Relaxed structures from a DFT study of these cases:
- PCl3 adsorbed on Si0.5Ge0.5(100)-(2×1), with one Cl on each dimer atom
- the reaction PCl3 → PCl2* + Cl* (opening one of the surface's Si-Ge bonds) on Si0.5Ge0.5(100)-(2×1), with one Cl on each dimer atom

They can include metastable forms and reference structures, such as a clean host or a free molecule. Learned potentials proposed many of the starting structures, and made any amorphous part.

A slab (Cl11Ge28H16PSi28), relaxed in r2SCAN+rVV10 with the first 32 atoms held:
84
Lattice="11.0667 0 0 0 11.0667 0 0 0 30" pbc="T T F"
H 3.596 0.844 6.008
H 9.13 0.837 6.006
H 4.704 1.918 6.013
H 10.255 1.961 6.027
H 0.814 3.578 6.035
H 6.37 3.603 6.013
H 1.926 4.693 6.019
H 7.489 4.716 6.039
H 9.122 6.337 6.039
H 3.593 6.368 6
H 4.722 7.494 6.027
H 10.248 7.492 6.04
H 0.82 9.111 6.042
H 6.348 9.117 6.04
H 1.931 10.231 6.012
H 7.464 10.232 6.009
Ge 2.767 0 6.954
Ge 8.3 0 6.954
Si 0 2.767 6.954
Ge 5.533 2.767 6.954
Ge 2.767 5.533 6.954
Si 8.3 5.533 6.954
Si 0 8.3 6.954
Si 5.533 8.3 6.954
Si 1.383 1.383 8.337
Ge 6.917 1.383 8.337
Si 4.15 4.15 8.337
Ge 9.683 4.15 8.337
Si 1.383 6.917 8.337
Si 6.917 6.917 8.337
Ge 4.15 9.683 8.337
Ge 9.683 9.683 8.337
Si 2.725 2.805 9.668
Si 0.047 5.514 9.697
Ge 5.537 5.533 9.717
Ge 2.753 8.279 9.735
Si 8.258 8.302 9.682
Si 5.546 11.048 9.71
Ge 0.001 0.044 9.757
Ge 8.33 2.743 9.78
Ge 4.114 1.383 10.987
Ge 9.661 6.898 10.985
Si 1.366 4.126 11.12
Si 6.937 4.163 11.062
Si 1.399 9.7 11.057
Si 9.713 1.4 11.215
Ge 4.163 6.923 11.209
Ge 6.904 9.665 11.156
Ge 5.536 2.775 12.37
Si 8.282 5.541 12.372
Ge 11.054 8.321 12.365
Si 2.768 11.053 12.372
Si 0.034 2.766 12.563
Ge 2.728 5.492 12.59
Si 5.537 8.308 12.629
Ge 8.337 11.061 12.614
Si 1.433 1.293 13.817
Si 6.972 6.848 13.843
Si 4.102 9.768 13.846
Ge 6.832 1.416 13.928
Ge 4.219 4.101 13.936
Ge 9.655 4.23 13.86
Ge 1.295 6.965 13.919
Si 9.773 9.628 13.895
Si 5.013 0.445 15.128
Ge 3.264 2.181 15.105
Ge 7.764 3.326 15.13
Si 6.042 5.098 15.12
Si 10.551 6.036 15.15
Ge 8.814 7.779 15.089
Ge 2.248 8.879 15.095
Si 0.481 10.607 15.079
Cl 11.046 0.064 16.994
Cl 5.56 5.654 17.031
Cl 5.497 10.984 17.045
Cl 2.643 2.689 17.118
Cl 11.015 5.541 17.077
Cl 8.258 8.318 17.108
Cl 2.757 8.393 17.14
Cl 8.293 2.85 17.171
P 5.25 2.887 19.388
Cl 4.041 4.401 20.093
Cl 4.377 1.264 20.306
Cl 6.903 3.15 20.586

A slab (Cl11Ge28H16PSi28), relaxed in r2SCAN+rVV10 with the first 32 atoms held:
84
Lattice="11.0667 0 0 0 11.0667 0 0 0 30" pbc="T T F"
H 3.596 0.844 6.008
H 9.13 0.837 6.006
H 4.704 1.918 6.013
H 10.255 1.961 6.027
H 0.814 3.578 6.035
H 6.37 3.603 6.013
H 1.926 4.693 6.019
H 7.489 4.716 6.039
H 9.122 6.337 6.039
H 3.593 6.368 6
H 4.722 7.494 6.027
H 10.248 7.492 6.04
H 0.82 9.111 6.042
H 6.348 9.117 6.04
H 1.931 10.231 6.012
H 7.464 10.232 6.009
Ge 2.767 0 6.954
Ge 8.3 0 6.954
Si 0 2.767 6.954
Ge 5.533 2.767 6.954
Ge 2.767 5.533 6.954
Si 8.3 5.533 6.954
Si 0 8.3 6.954
Si 5.533 8.3 6.954
Si 1.383 1.383 8.337
Ge 6.917 1.383 8.337
Si 4.15 4.15 8.337
Ge 9.683 4.15 8.337
Si 1.383 6.917 8.337
Si 6.917 6.917 8.337
Ge 4.15 9.683 8.337
Ge 9.683 9.683 8.337
Si 2.725 2.805 9.668
Si 0.047 5.514 9.697
Ge 5.536 5.533 9.717
Ge 2.752 8.28 9.735
Si 8.259 8.301 9.682
Si 5.547 11.048 9.709
Ge 0.001 0.043 9.757
Ge 8.331 2.742 9.779
Ge 4.115 1.383 10.985
Ge 9.66 6.898 10.988
Si 1.366 4.127 11.12
Si 6.936 4.162 11.06
Si 1.399 9.701 11.06
Si 9.715 1.4 11.216
Ge 4.162 6.923 11.208
Ge 6.904 9.665 11.156
Ge 5.537 2.774 12.367
Si 8.28 5.538 12.372
Ge 11.053 8.322 12.368
Si 2.772 11.056 12.372
Si 0.034 2.767 12.564
Ge 2.729 5.492 12.591
Si 5.536 8.307 12.629
Ge 8.337 11.061 12.614
Si 1.437 1.298 13.818
Si 6.967 6.843 13.842
Si 4.103 9.769 13.847
Ge 6.833 1.416 13.926
Ge 4.219 4.098 13.933
Ge 9.652 4.228 13.862
Ge 1.295 6.964 13.921
Si 9.772 9.629 13.897
Si 5.015 0.446 15.129
Ge 3.27 2.182 15.112
Ge 7.76 3.325 15.135
Si 6.037 5.094 15.124
Si 10.548 6.034 15.148
Ge 8.81 7.777 15.083
Ge 2.248 8.881 15.094
Si 0.482 10.613 15.073
Cl 11.048 0.109 16.98
Cl 5.549 5.625 17.039
Cl 5.5 11.003 17.049
Cl 2.717 2.687 17.14
Cl 11.007 5.527 17.075
Cl 8.206 8.311 17.095
Cl 2.764 8.404 17.14
Cl 8.272 2.842 17.177
P 10.814 8.53 19.403
Cl 9.531 9.997 20.076
Cl 10.051 6.892 20.389
Cl 1.402 8.932 20.561

A slab (Cl11Ge28H16PSi28), relaxed in r2SCAN+rVV10 with the first 32 atoms held:
84
Lattice="11.0667 0 0 0 11.0667 0 0 0 30" pbc="T T F"
H 3.596 0.844 6.008
H 9.13 0.837 6.006
H 4.704 1.918 6.013
H 10.255 1.961 6.027
H 0.814 3.578 6.035
H 6.37 3.603 6.013
H 1.926 4.693 6.019
H 7.489 4.716 6.039
H 9.122 6.337 6.039
H 3.593 6.368 6
H 4.722 7.494 6.027
H 10.248 7.492 6.04
H 0.82 9.111 6.042
H 6.348 9.117 6.04
H 1.931 10.231 6.012
H 7.464 10.232 6.009
Ge 2.767 0 6.954
Ge 8.3 0 6.954
Si 0 2.767 6.954
Ge 5.533 2.767 6.954
Ge 2.767 5.533 6.954
Si 8.3 5.533 6.954
Si 0 8.3 6.954
Si 5.533 8.3 6.954
Si 1.383 1.383 8.337
Ge 6.917 1.383 8.337
Si 4.15 4.15 8.337
Ge 9.683 4.15 8.337
Si 1.383 6.917 8.337
Si 6.917 6.917 8.337
Ge 4.15 9.683 8.337
Ge 9.683 9.683 8.337
Si 2.725 2.805 9.667
Si 0.047 5.514 9.697
Ge 5.536 5.533 9.717
Ge 2.753 8.28 9.735
Si 8.259 8.301 9.682
Si 5.547 11.048 9.709
Ge 0.001 0.043 9.757
Ge 8.331 2.743 9.78
Ge 4.115 1.384 10.985
Ge 9.66 6.897 10.988
Si 1.366 4.126 11.121
Si 6.936 4.163 11.061
Si 1.4 9.702 11.059
Si 9.714 1.4 11.215
Ge 4.163 6.922 11.209
Ge 6.904 9.665 11.156
Ge 5.537 2.774 12.368
Si 8.278 5.54 12.373
Ge 11.055 8.321 12.366
Si 2.77 11.057 12.372
Si 0.034 2.766 12.564
Ge 2.729 5.491 12.59
Si 5.537 8.306 12.629
Ge 8.337 11.061 12.614
Si 1.436 1.296 13.82
Si 6.968 6.845 13.846
Si 4.103 9.77 13.844
Ge 6.832 1.415 13.927
Ge 4.218 4.098 13.934
Ge 9.651 4.227 13.859
Ge 1.295 6.963 13.92
Si 9.772 9.627 13.894
Si 5.014 0.445 15.129
Ge 3.269 2.182 15.114
Ge 7.759 3.325 15.133
Si 6.036 5.095 15.125
Si 10.547 6.033 15.144
Ge 8.812 7.778 15.087
Ge 2.249 8.881 15.092
Si 0.479 10.611 15.075
Cl 11.038 0.108 16.978
Cl 5.552 5.624 17.041
Cl 5.499 11.001 17.049
Cl 2.716 2.685 17.142
Cl 11.01 5.522 17.07
Cl 8.248 8.312 17.106
Cl 2.806 8.388 17.127
Cl 8.272 2.847 17.176
P 0.165 8.379 19.406
Cl 1.226 6.811 20.223
Cl 1.156 9.972 20.253
Cl 9.537 8.332 20.575

A slab (Cl11Ge28H16PSi28), relaxed in r2SCAN+rVV10 with the first 32 atoms held:
84
Lattice="11.0667 0 0 0 11.0667 0 0 0 30" pbc="T T F"
H 3.596 0.844 6.008
H 9.13 0.837 6.006
H 4.704 1.918 6.013
H 10.255 1.961 6.027
H 0.814 3.578 6.035
H 6.37 3.603 6.013
H 1.926 4.693 6.019
H 7.489 4.716 6.039
H 9.122 6.337 6.039
H 3.593 6.368 6
H 4.722 7.494 6.027
H 10.248 7.492 6.04
H 0.82 9.111 6.042
H 6.348 9.117 6.04
H 1.931 10.231 6.012
H 7.464 10.232 6.009
Ge 2.767 0 6.954
Ge 8.3 0 6.954
Si 0 2.767 6.954
Ge 5.533 2.767 6.954
Ge 2.767 5.533 6.954
Si 8.3 5.533 6.954
Si 0 8.3 6.954
Si 5.533 8.3 6.954
Si 1.383 1.383 8.337
Ge 6.917 1.383 8.337
Si 4.15 4.15 8.337
Ge 9.683 4.15 8.337
Si 1.383 6.917 8.337
Si 6.917 6.917 8.337
Ge 4.15 9.683 8.337
Ge 9.683 9.683 8.337
Si 2.724 2.805 9.667
Si 0.046 5.514 9.697
Ge 5.536 5.533 9.716
Ge 2.753 8.281 9.735
Si 8.258 8.301 9.682
Si 5.546 11.047 9.709
Ge 0.002 0.044 9.757
Ge 8.331 2.743 9.779
Ge 4.112 1.38 10.984
Ge 9.66 6.898 10.988
Si 1.365 4.126 11.121
Si 6.937 4.163 11.06
Si 1.4 9.702 11.06
Si 9.715 1.4 11.216
Ge 4.164 6.923 11.208
Ge 6.904 9.665 11.157
Ge 5.536 2.772 12.361
Si 8.279 5.54 12.375
Ge 11.055 8.322 12.365
Si 2.769 11.056 12.377
Si 0.034 2.766 12.566
Ge 2.729 5.492 12.588
Si 5.537 8.307 12.63
Ge 8.338 11.061 12.613
Si 1.434 1.297 13.826
Si 6.969 6.846 13.848
Si 4.104 9.768 13.848
Ge 6.831 1.417 13.922
Ge 4.22 4.095 13.925
Ge 9.653 4.23 13.862
Ge 1.297 6.965 13.917
Si 9.774 9.63 13.894
Si 5.016 0.446 15.129
Ge 3.271 2.183 15.113
Ge 7.76 3.324 15.131
Si 6.031 5.096 15.122
Si 10.551 6.036 15.146
Ge 8.815 7.781 15.086
Ge 2.249 8.879 15.095
Si 0.482 10.607 15.081
Cl 11.055 0.064 16.997
Cl 5.484 5.643 17.019
Cl 5.502 11.002 17.047
Cl 2.721 2.692 17.14
Cl 11.016 5.537 17.074
Cl 8.259 8.325 17.105
Cl 2.752 8.397 17.141
Cl 8.296 2.782 17.157
P 8.079 5.457 19.455
Cl 6.71 4.14 20.25
Cl 9.779 4.876 20.465
Cl 7.584 7.165 20.495

A slab (Cl11Ge28H16PSi28), relaxed in r2SCAN+rVV10 with the first 32 atoms held:
84
Lattice="11.0667 0 0 0 11.0667 0 0 0 30" pbc="T T F"
H 3.596 0.844 6.008
H 9.13 0.837 6.006
H 4.704 1.918 6.013
H 10.255 1.961 6.027
H 0.814 3.578 6.035
H 6.37 3.603 6.013
H 1.926 4.693 6.019
H 7.489 4.716 6.039
H 9.122 6.337 6.039
H 3.593 6.368 6
H 4.722 7.494 6.027
H 10.248 7.492 6.04
H 0.82 9.111 6.042
H 6.348 9.117 6.04
H 1.931 10.231 6.012
H 7.464 10.232 6.009
Ge 2.767 0 6.954
Ge 8.3 0 6.954
Si 0 2.767 6.954
Ge 5.533 2.767 6.954
Ge 2.767 5.533 6.954
Si 8.3 5.533 6.954
Si 0 8.3 6.954
Si 5.533 8.3 6.954
Si 1.383 1.383 8.337
Ge 6.917 1.383 8.337
Si 4.15 4.15 8.337
Ge 9.683 4.15 8.337
Si 1.383 6.917 8.337
Si 6.917 6.917 8.337
Ge 4.15 9.683 8.337
Ge 9.683 9.683 8.337
Si 2.725 2.804 9.668
Si 0.047 5.514 9.697
Ge 5.536 5.533 9.717
Ge 2.753 8.281 9.735
Si 8.258 8.302 9.682
Si 5.546 11.048 9.71
Ge 0.001 0.043 9.757
Ge 8.331 2.742 9.779
Ge 4.115 1.383 10.987
Ge 9.66 6.897 10.986
Si 1.366 4.126 11.12
Si 6.935 4.161 11.059
Si 1.401 9.702 11.059
Si 9.714 1.4 11.216
Ge 4.163 6.923 11.209
Ge 6.905 9.665 11.157
Ge 5.537 2.774 12.37
Si 8.278 5.538 12.368
Ge 11.054 8.322 12.364
Si 2.771 11.057 12.376
Si 0.034 2.766 12.564
Ge 2.729 5.491 12.59
Si 5.538 8.307 12.63
Ge 8.336 11.062 12.615
Si 1.435 1.298 13.822
Si 6.97 6.843 13.842
Si 4.105 9.77 13.848
Ge 6.833 1.416 13.931
Ge 4.219 4.1 13.935
Ge 9.65 4.228 13.856
Ge 1.295 6.966 13.916
Si 9.774 9.629 13.894
Si 5.013 0.448 15.133
Ge 3.268 2.184 15.113
Ge 7.762 3.327 15.136
Si 6.038 5.096 15.127
Si 10.551 6.031 15.142
Ge 8.811 7.778 15.081
Ge 2.25 8.88 15.093
Si 0.482 10.61 15.077
Cl 11.048 0.081 16.989
Cl 5.555 5.627 17.044
Cl 2.718 2.684 17.142
Cl 11.035 5.484 17.052
Cl 8.182 8.339 17.079
Cl 2.765 8.396 17.137
Cl 5.485 11.014 17.058
Cl 8.279 2.853 17.181
P 10.781 8.307 19.376
Cl 9.687 6.77 20.202
Cl 9.788 9.929 20.169
Cl 1.384 8.26 20.58

A slab (Cl11Ge28H16PSi28), relaxed in r2SCAN+rVV10 with the first 32 atoms held:
84
Lattice="11.0667 0 0 0 11.0667 0 0 0 30" pbc="T T F"
H 3.596 0.844 6.008
H 9.13 0.837 6.006
H 4.704 1.918 6.013
H 10.255 1.961 6.027
H 0.814 3.578 6.035
H 6.37 3.603 6.013
H 1.926 4.693 6.019
H 7.489 4.716 6.039
H 9.122 6.337 6.039
H 3.593 6.368 6
H 4.722 7.494 6.027
H 10.248 7.492 6.04
H 0.82 9.111 6.042
H 6.348 9.117 6.04
H 1.931 10.231 6.012
H 7.464 10.232 6.009
Ge 2.767 0 6.954
Ge 8.3 0 6.954
Si 0 2.767 6.954
Ge 5.533 2.767 6.954
Ge 2.767 5.533 6.954
Si 8.3 5.533 6.954
Si 0 8.3 6.954
Si 5.533 8.3 6.954
Si 1.383 1.383 8.337
Ge 6.917 1.383 8.337
Si 4.15 4.15 8.337
Ge 9.683 4.15 8.337
Si 1.383 6.917 8.337
Si 6.917 6.917 8.337
Ge 4.15 9.683 8.337
Ge 9.683 9.683 8.337
Si 2.724 2.805 9.667
Si 0.046 5.514 9.697
Ge 5.537 5.533 9.717
Ge 2.754 8.281 9.735
Si 8.258 8.301 9.682
Si 5.546 11.047 9.709
Ge 0.002 0.044 9.757
Ge 8.332 2.743 9.779
Ge 4.112 1.381 10.984
Ge 9.66 6.897 10.988
Si 1.365 4.126 11.12
Si 6.937 4.164 11.06
Si 1.401 9.702 11.058
Si 9.715 1.401 11.215
Ge 4.164 6.923 11.209
Ge 6.904 9.664 11.157
Ge 5.536 2.771 12.362
Si 8.279 5.541 12.375
Ge 11.056 8.321 12.363
Si 2.769 11.056 12.376
Si 0.034 2.766 12.566
Ge 2.728 5.492 12.588
Si 5.537 8.307 12.631
Ge 8.337 11.062 12.612
Si 1.434 1.296 13.825
Si 6.969 6.846 13.849
Si 4.104 9.769 13.848
Ge 6.831 1.416 13.922
Ge 4.219 4.095 13.925
Ge 9.653 4.23 13.862
Ge 1.296 6.964 13.917
Si 9.776 9.63 13.89
Si 5.015 0.446 15.129
Ge 3.27 2.183 15.112
Ge 7.76 3.324 15.13
Si 6.032 5.094 15.121
Si 10.55 6.037 15.147
Ge 8.816 7.782 15.082
Ge 2.249 8.879 15.094
Si 0.482 10.607 15.079
Cl 11.054 0.065 16.995
Cl 5.49 5.634 17.023
Cl 5.5 11.001 17.048
Cl 2.719 2.693 17.139
Cl 11.013 5.545 17.077
Cl 8.261 8.342 17.097
Cl 2.755 8.396 17.14
Cl 8.286 2.797 17.161
P 8.017 5.619 19.458
Cl 6.992 7.219 20.258
Cl 7.019 4.066 20.37
Cl 9.741 5.673 20.585
